Relaxed structures from a DFT study of interstitial H at the 30° Shockley partial in Si (Fd-3m)

They can include metastable forms and reference structures, such as a clean host or a free molecule. Learned potentials proposed many of the starting structures, and made any amorphous part.

The defect in the dipole's cell (HSi576, charge +1), relaxed in r2SCAN:
577
Lattice="20.5541 -18.8822 0.9265 19.5229 18.8822 -0.7957 0 0 15.3992" pbc="T T T"
Si 11.995 9.025 -0.316
Si 27.567 9.828 -0.265
Si 16.499 5.888 -0.151
Si 25.38 6.675 -0.174
Si 25.362 9.024 -0.185
Si 14.234 9.807 -0.201
Si 14.262 12.174 -0.178
Si 16.549 3.532 -0.086
Si 23.221 3.534 -0.072
Si 23.171 5.886 -0.127
Si 18.724 6.668 -0.124
Si 18.707 9.024 -0.138
Si 20.93 9.807 -0.134
Si 20.94 12.164 -0.105
Si 23.159 12.95 -0.131
Si 16.503 12.951 -0.114
Si 23.193 15.306 -0.065
Si 21.015 2.741 -0.049
Si 16.562 15.31 -0.039
Si 18.803 16.106 -0.016
Si 12.378 -0.411 0.139
Si 18.913 -0.399 0.078
Si 14.55 0.389 0.066
Si 21.117 0.388 0.058
Si 12.422 -2.778 0.265
Si 25.758 -2.754 0.26
Si 28.089 -6.666 0.408
Si 10.289 -6.033 0.435
Si 10.284 -3.725 0.436
Si 30.334 -5.874 0.524
Si 30.364 -3.495 0.503
Si 8.049 -6.723 0.555
Si 5.877 -2.773 0.671
Si 32.62 -2.725 0.842
Si 5.95 -0.392 0.849
Si 3.785 0.409 0.941
Si 39.55 -0.408 1.067
Si 37.359 0.398 1.12
Si 4.063 2.763 1.163
Si 6.331 3.528 1.243
Si 32.824 -0.38 1.284
Si 6.376 5.893 1.319
Si 33.118 3.611 1.434
Si 33.136 5.95 1.48
Si 8.625 6.644 1.519
Si 28.701 6.721 1.609
Si 28.689 9.059 1.631
Si 10.879 9.826 1.587
Si 9.184 -0.624 1.716
Si 10.949 2.693 1.68
Si 30.91 2.876 1.654
Si 13.136 5.878 1.681
Si 26.506 5.901 1.736
Si 15.358 9.029 1.738
Si 24.253 9.802 1.75
Si 24.348 2.746 1.848
Si 13.172 3.515 1.761
Si 26.545 3.548 1.789
Si 19.841 5.882 1.809
Si 15.367 6.667 1.758
Si 22.058 6.666 1.799
Si 22.038 9.019 1.787
Si 17.59 9.809 1.784
Si 17.609 12.168 1.814
Si 24.254 12.15 1.775
Si 19.837 12.953 1.83
Si 24.476 0.393 1.931
Si 17.678 2.744 1.861
Si 19.894 3.527 1.866
Si 19.887 15.31 1.902
Si 22.112 16.107 1.884
Si 15.595 -0.4 2.04
Si 22.271 -0.403 1.971
Si 28.841 -0.387 1.969
Si 11.245 0.367 2.036
Si 17.8 0.391 2
Si 17.964 -16.116 2.096
Si 20.19 -15.319 2.078
Si 20.177 -3.537 2.112
Si 15.725 -2.754 2.127
Si 22.395 -2.754 2.118
Si 20.24 -12.962 2.15
Si 15.824 -12.155 2.204
Si 22.47 -12.18 2.167
Si 15.823 -9.807 2.229
Si 22.486 -9.82 2.197
Si 18.039 -9.025 2.192
Si 24.719 -9.043 2.244
Si 18.016 -6.673 2.179
Si 24.708 -6.682 2.223
Si 13.571 -5.904 2.242
Si 20.234 -5.891 2.169
Si 13.527 -3.552 2.192
Si 26.904 -3.534 2.226
Si 11.389 -9.062 2.348
Si 26.94 -5.897 2.304
Si 9.169 -2.883 2.328
Si 29.128 -2.716 2.318
Si 30.898 0.616 2.264
Si 29.201 -9.856 2.404
Si 11.376 -6.724 2.371
Si 31.461 -6.679 2.48
Si 6.942 -5.955 2.5
Si 6.961 -3.617 2.546
Si 33.706 -5.912 2.667
Si 33.757 -3.548 2.749
Si 7.254 0.365 2.697
Si 36.021 -2.775 2.822
Si 2.714 -0.406 2.86
Si 0.523 0.399 2.912
Si 36.292 -0.42 3.039
Si 34.128 0.383 3.132
Si 7.476 2.705 3.151
Si 34.201 2.765 3.308
Si 32.03 6.72 3.423
Si 9.746 3.432 3.537
Si 29.793 3.721 3.542
Si 9.752 5.823 3.478
Si 29.79 6.029 3.543
Si 11.996 9.022 3.539
Si 11.989 6.643 3.581
Si 27.582 9.812 3.584
Si 14.316 2.735 3.727
Si 27.655 2.772 3.712
Si 16.494 5.883 3.699
Si 23.181 5.884 3.72
Si 18.719 6.666 3.726
Si 25.391 6.678 3.668
Si 18.706 9.023 3.711
Si 25.369 9.027 3.663
Si 14.233 9.81 3.653
Si 20.93 9.809 3.714
Si 14.258 12.179 3.68
Si 20.946 12.166 3.743
Si 16.498 12.953 3.743
Si 23.167 12.952 3.716
Si 27.69 0.404 3.843
Si 21.024 2.742 3.798
Si 16.541 3.526 3.765
Si 23.231 3.53 3.771
Si 16.552 15.312 3.822
Si 23.215 15.31 3.78
Si 18.79 16.106 3.842
Si 18.954 -0.397 3.915
Si 25.521 -0.403 3.904
Si 14.437 0.386 3.947
Si 21.158 0.39 3.892
Si 21.275 -16.116 3.996
Si 16.885 -15.313 4.045
Si 23.517 -15.322 4.021
Si 19.056 -2.75 4.025
Si 12.224 -0.429 4.046
Si 16.918 -12.957 4.111
Si 23.575 -12.963 4.095
Si 19.138 -12.172 4.085
Si 19.145 -9.815 4.114
Si 21.369 -9.035 4.118
Si 21.349 -6.678 4.103
Si 16.904 -5.892 4.105
Si 23.575 -5.901 4.132
Si 16.848 -3.539 4.051
Si 23.523 -3.545 4.065
Si 12.415 -2.774 4.123
Si 25.742 -2.749 4.107
Si 25.817 -12.19 4.161
Si 12.51 -9.831 4.244
Si 25.843 -9.822 4.183
Si 14.715 -9.027 4.164
Si 14.693 -6.678 4.155
Si 28.084 -9.045 4.301
Si 28.094 -6.665 4.255
Si 10.245 -5.913 4.292
Si 10.225 -3.553 4.3
Si 30.35 -3.46 4.302
Si 8.046 -6.724 4.407
Si 30.333 -5.849 4.356
Si 5.918 -2.791 4.513
Si 6.13 -0.43 4.636
Si 32.633 -2.737 4.663
Si 3.922 0.391 4.745
Si 30.942 0.613 4.718
Si 32.989 -0.407 5.028
Si 39.492 -0.408 4.958
Si 37.299 0.397 5.024
Si 4.082 2.755 5.002
Si 6.345 3.518 5.077
Si 6.385 5.887 5.16
Si 33.136 3.616 5.253
Si 33.142 5.953 5.323
Si 30.936 2.866 5.37
Si 8.631 6.644 5.364
Si 10.875 9.839 5.433
Si 10.921 2.68 5.545
Si 13.127 5.866 5.536
Si 28.697 6.726 5.504
Si 28.689 9.062 5.505
Si 13.158 3.499 5.616
Si 26.536 3.554 5.63
Si 26.5 5.906 5.59
Si 15.361 6.659 5.609
Si 22.059 6.667 5.642
Si 15.357 9.022 5.587
Si 22.037 9.019 5.634
Si 17.59 9.804 5.633
Si 24.252 9.8 5.597
Si 24.25 12.148 5.629
Si 28.994 -0.365 5.676
Si 17.681 2.745 5.706
Si 24.342 2.747 5.705
Si 19.896 3.529 5.71
Si 19.843 5.883 5.656
Si 17.613 12.163 5.661
Si 19.842 12.952 5.677
Si 19.896 15.309 5.745
Si 22.123 16.107 5.725
Si 15.629 -0.401 5.844
Si 22.24 -0.404 5.849
Si 17.823 0.393 5.819
Si 24.433 0.392 5.818
Si 20.183 -15.318 5.936
Si 17.955 -16.116 5.955
Si 20.236 -12.961 6.003
Si 15.829 -12.153 6.049
Si 22.466 -12.174 6.02
Si 22.486 -9.815 6.047
Si 18.039 -9.025 6.044
Si 18.013 -6.673 6.033
Si 20.23 -5.892 6.022
Si 13.533 -3.555 6.04
Si 20.172 -3.538 5.964
Si 15.731 -2.754 5.969
Si 22.388 -2.756 5.969
Si 11.088 0.348 5.987
Si 15.824 -9.804 6.079
Si 24.721 -9.036 6.096
Si 24.714 -6.673 6.071
Si 13.577 -5.907 6.085
Si 26.949 -5.883 6.148
Si 26.918 -3.515 6.063
Si 29.154 -2.694 6.144
Si 11.389 -9.065 6.173
Si 11.379 -6.729 6.172
Si 29.202 -9.856 6.252
Si 31.448 -6.66 6.323
Si 9.143 -2.873 6.305
Si 6.936 -5.958 6.354
Si 6.943 -3.621 6.425
Si 33.694 -5.901 6.523
Si 33.734 -3.533 6.607
Si 35.996 -2.766 6.68
Si 2.777 -0.405 6.657
Si 0.584 0.399 6.723
Si 7.089 0.394 6.651
Si 36.154 -0.402 6.936
Si 9.14 -0.621 6.961
Si 33.948 0.423 7.041
Si 7.447 2.724 7.021
Si 34.162 2.784 7.163
Si 9.745 5.829 7.332
Si 32.033 6.721 7.27
Si 9.731 3.441 7.393
Si 29.852 3.551 7.372
Si 29.834 5.912 7.384
Si 11.984 6.647 7.43
Si 11.994 9.027 7.383
Si 27.567 9.828 7.433
Si 27.662 2.774 7.544
Si 16.5 5.887 7.548
Si 25.378 6.678 7.516
Si 25.362 9.026 7.513
Si 14.234 9.808 7.499
Si 14.262 12.175 7.521
Si 27.835 0.427 7.588
Si 14.33 2.735 7.574
Si 21.012 2.742 7.648
Si 16.549 3.531 7.613
Si 23.218 3.537 7.617
Si 23.169 5.889 7.57
Si 18.725 6.667 7.575
Si 18.708 9.024 7.562
Si 20.931 9.807 7.565
Si 20.94 12.163 7.595
Si 23.159 12.949 7.569
Si 16.503 12.951 7.586
Si 23.194 15.306 7.635
Si 25.627 -0.401 7.711
Si 21.105 0.389 7.747
Si 16.561 15.311 7.66
Si 18.803 16.106 7.684
Si 21.289 -16.116 7.839
Si 12.378 -0.411 7.839
Si 18.904 -0.4 7.776
Si 14.551 0.388 7.766
Si 16.864 -15.316 7.899
Si 23.529 -15.324 7.862
Si 23.581 -12.965 7.939
Si 19.133 -12.173 7.937
Si 16.84 -3.538 7.904
Si 23.528 -3.539 7.911
Si 19.048 -2.752 7.878
Si 25.753 -2.749 7.946
Si 16.91 -12.958 7.962
Si 25.824 -12.195 8.006
Si 19.146 -9.816 7.964
Si 25.845 -9.826 8.03
Si 14.709 -9.031 8.014
Si 21.37 -9.033 7.969
Si 14.683 -6.682 8.008
Si 21.354 -6.676 7.952
Si 16.894 -5.891 7.957
Si 23.581 -5.896 7.979
Si 12.422 -2.778 7.965
Si 12.495 -9.815 8.094
Si 28.084 -9.044 8.149
Si 28.089 -6.663 8.103
Si 10.289 -6.033 8.134
Si 10.284 -3.725 8.136
Si 30.324 -5.84 8.209
Si 30.333 -3.446 8.153
Si 8.049 -6.723 8.255
Si 5.877 -2.773 8.371
Si 32.603 -2.72 8.533
Si 5.951 -0.392 8.549
Si 3.786 0.409 8.641
Si 39.55 -0.408 8.769
Si 37.359 0.398 8.821
Si 4.063 2.764 8.863
Si 6.332 3.529 8.943
Si 32.826 -0.38 8.98
Si 6.376 5.894 9.019
Si 33.123 3.613 9.13
Si 33.136 5.952 9.177
Si 8.626 6.646 9.218
Si 30.912 2.884 9.343
Si 28.702 6.725 9.304
Si 28.689 9.063 9.33
Si 10.877 9.837 9.281
Si 9.185 -0.624 9.416
Si 10.949 2.693 9.38
Si 13.136 5.878 9.38
Si 26.502 5.916 9.43
Si 15.358 9.028 9.437
Si 24.253 9.801 9.449
Si 24.337 2.755 9.543
Si 13.173 3.515 9.461
Si 26.531 3.563 9.459
Si 19.841 5.882 9.509
Si 15.367 6.667 9.458
Si 22.057 6.667 9.497
Si 22.038 9.019 9.487
Si 17.59 9.809 9.483
Si 24.255 12.15 9.475
Si 17.609 12.168 9.513
Si 19.838 12.953 9.529
Si 28.853 -0.399 9.566
Si 24.442 0.401 9.594
Si 17.677 2.743 9.561
Si 19.893 3.528 9.564
Si 19.888 15.31 9.602
Si 22.113 16.107 9.584
Si 15.594 -0.401 9.741
Si 22.246 -0.405 9.663
Si 11.245 0.367 9.736
Si 17.799 0.391 9.701
Si 17.965 -16.115 9.795
Si 20.191 -15.319 9.778
Si 20.177 -3.537 9.812
Si 15.725 -2.754 9.827
Si 22.396 -2.755 9.816
Si 20.24 -12.962 9.85
Si 15.825 -12.155 9.903
Si 22.47 -12.179 9.867
Si 15.823 -9.806 9.929
Si 22.486 -9.819 9.896
Si 18.04 -9.025 9.892
Si 24.719 -9.042 9.944
Si 18.016 -6.673 9.879
Si 24.708 -6.68 9.921
Si 13.571 -5.904 9.942
Si 20.234 -5.891 9.869
Si 13.527 -3.551 9.891
Si 26.898 -3.533 9.911
Si 30.889 0.619 9.938
Si 11.389 -9.061 10.047
Si 26.94 -5.897 10.001
Si 9.169 -2.883 10.027
Si 29.12 -2.718 10.012
Si 29.201 -9.853 10.103
Si 11.376 -6.723 10.07
Si 31.455 -6.663 10.165
Si 6.943 -5.955 10.199
Si 6.961 -3.617 10.246
Si 33.703 -5.909 10.364
Si 33.75 -3.544 10.439
Si 7.255 0.365 10.397
Si 36.016 -2.775 10.518
Si 2.715 -0.406 10.56
Si 0.525 0.399 10.612
Si 36.288 -0.419 10.74
Si 34.123 0.388 10.83
Si 7.477 2.706 10.851
Si 34.203 2.769 11.007
Si 32.034 6.724 11.122
Si 27.537 0.525 11.243
Si 9.747 3.432 11.236
Si 29.813 3.737 11.235
Si 9.753 5.823 11.177
Si 29.791 6.043 11.242
Si 11.995 9.026 11.233
Si 11.988 6.646 11.278
Si 27.582 9.813 11.284
Si 14.316 2.735 11.427
Si 27.651 2.856 11.411
Si 16.494 5.883 11.399
Si 23.18 5.887 11.42
Si 18.719 6.666 11.426
Si 25.39 6.678 11.37
Si 18.706 9.023 11.41
Si 25.369 9.028 11.364
Si 14.232 9.811 11.351
Si 20.93 9.808 11.414
Si 14.256 12.18 11.376
Si 20.946 12.165 11.443
Si 16.497 12.953 11.441
Si 23.168 12.952 11.416
Si 21.02 2.743 11.498
Si 16.542 3.526 11.465
Si 23.226 3.534 11.47
Si 16.55 15.312 11.519
Si 23.215 15.309 11.479
Si 18.789 16.106 11.54
Si 18.952 -0.397 11.617
Si 25.45 -0.407 11.578
Si 14.437 0.386 11.648
Si 21.156 0.391 11.595
Si 21.275 -16.115 11.696
Si 16.887 -15.311 11.744
Si 23.518 -15.322 11.721
Si 19.056 -2.75 11.726
Si 12.224 -0.429 11.746
Si 16.919 -12.955 11.81
Si 23.575 -12.963 11.795
Si 19.139 -12.17 11.784
Si 19.147 -9.813 11.814
Si 21.371 -9.032 11.818
Si 21.352 -6.675 11.803
Si 16.904 -5.891 11.805
Si 23.579 -5.897 11.832
Si 16.848 -3.539 11.752
Si 23.528 -3.539 11.768
Si 12.415 -2.774 11.822
Si 25.757 -2.748 11.802
Si 25.818 -12.189 11.861
Si 12.511 -9.827 11.944
Si 25.844 -9.821 11.883
Si 14.716 -9.026 11.864
Si 14.694 -6.677 11.855
Si 28.084 -9.044 12
Si 28.094 -6.663 11.952
Si 10.245 -5.913 11.992
Si 10.225 -3.553 11.999
Si 30.359 -3.459 11.998
Si 8.046 -6.723 12.107
Si 30.334 -5.85 12.052
Si 5.918 -2.792 12.213
Si 6.131 -0.43 12.336
Si 32.638 -2.737 12.362
Si 3.923 0.391 12.444
Si 30.94 0.627 12.394
H 28.047 -0.402 12.503
Si 32.985 -0.403 12.728
Si 39.491 -0.408 12.657
Si 37.298 0.397 12.723
Si 4.082 2.755 12.702
Si 6.346 3.518 12.776
Si 6.385 5.886 12.86
Si 33.138 3.615 12.953
Si 33.141 5.954 13.024
Si 30.932 2.875 13.075
Si 8.631 6.643 13.063
Si 10.877 9.836 13.13
Si 10.921 2.68 13.244
Si 13.127 5.867 13.233
Si 28.699 6.727 13.208
Si 28.689 9.064 13.205
Si 13.157 3.5 13.315
Si 26.5 5.91 13.295
Si 15.361 6.659 13.308
Si 22.059 6.666 13.345
Si 15.357 9.022 13.285
Si 22.037 9.018 13.335
Si 17.59 9.804 13.332
Si 24.252 9.799 13.299
Si 24.25 12.147 13.329
Si 17.682 2.745 13.407
Si 24.333 2.753 13.406
Si 19.897 3.529 13.413
Si 26.527 3.556 13.355
Si 19.843 5.883 13.356
Si 17.613 12.163 13.36
Si 19.842 12.952 13.376
Si 19.895 15.309 13.444
Si 22.123 16.107 13.424
Si 15.63 -0.401 13.545
Si 17.826 0.393 13.522
Si 24.439 0.402 13.532
Si 20.183 -15.317 13.635
Si 22.244 -0.403 13.552
Si 29.188 -0.435 13.629
Si 17.955 -16.115 13.655
Si 20.236 -12.96 13.703
Si 15.829 -12.154 13.749
Si 22.467 -12.173 13.72
Si 22.488 -9.813 13.747
Si 18.04 -9.025 13.743
Si 18.014 -6.672 13.733
Si 20.232 -5.891 13.722
Si 13.533 -3.555 13.74
Si 20.174 -3.537 13.664
Si 15.731 -2.754 13.669
Si 22.391 -2.755 13.672
Si 11.088 0.348 13.686
Si 15.824 -9.805 13.779
Si 24.723 -9.034 13.795
Si 24.718 -6.669 13.772
Si 13.577 -5.907 13.785
Si 26.956 -5.88 13.847
Si 26.927 -3.506 13.776
Si 11.389 -9.064 13.874
Si 11.379 -6.728 13.872
Si 29.207 -2.78 13.903
Si 29.202 -9.856 13.952
Si 31.451 -6.664 14.021
Si 9.143 -2.873 14.005
Si 6.936 -5.958 14.054
Si 6.943 -3.621 14.125
Si 33.695 -5.903 14.222
Si 33.738 -3.535 14.308
Si 35.998 -2.766 14.379
Si 2.777 -0.405 14.356
Si 0.584 0.398 14.421
Si 7.089 0.394 14.351
Si 36.152 -0.402 14.633
Si 9.14 -0.621 14.661
Si 33.944 0.422 14.745
Si 7.447 2.723 14.721
Si 34.159 2.784 14.867
Si 9.745 5.828 15.031
Si 32.034 6.72 14.972
Si 9.731 3.44 15.092
Si 29.855 3.552 15.084
Si 29.834 5.913 15.087
Si 11.984 6.646 15.129
Si 14.33 2.736 15.273
Si 27.666 2.775 15.26
Si 25.631 -0.409 15.423
Si 27.838 0.428 15.384
Si 21.289 -16.116 15.539
Si 16.863 -15.316 15.599
Si 23.529 -15.324 15.561
Si 23.581 -12.965 15.639
Si 19.132 -12.173 15.636
Si 16.84 -3.537 15.603
Si 23.53 -3.539 15.613
Si 19.049 -2.751 15.577
Si 16.91 -12.959 15.663
Si 25.823 -12.196 15.705
Si 19.146 -9.816 15.664
Si 25.845 -9.827 15.73
Si 14.709 -9.031 15.715
Si 21.371 -9.033 15.669
Si 14.683 -6.681 15.708
Si 21.355 -6.676 15.652
Si 16.894 -5.891 15.656
Si 23.582 -5.897 15.681
Si 12.495 -9.815 15.794
Si 28.083 -9.047 15.849
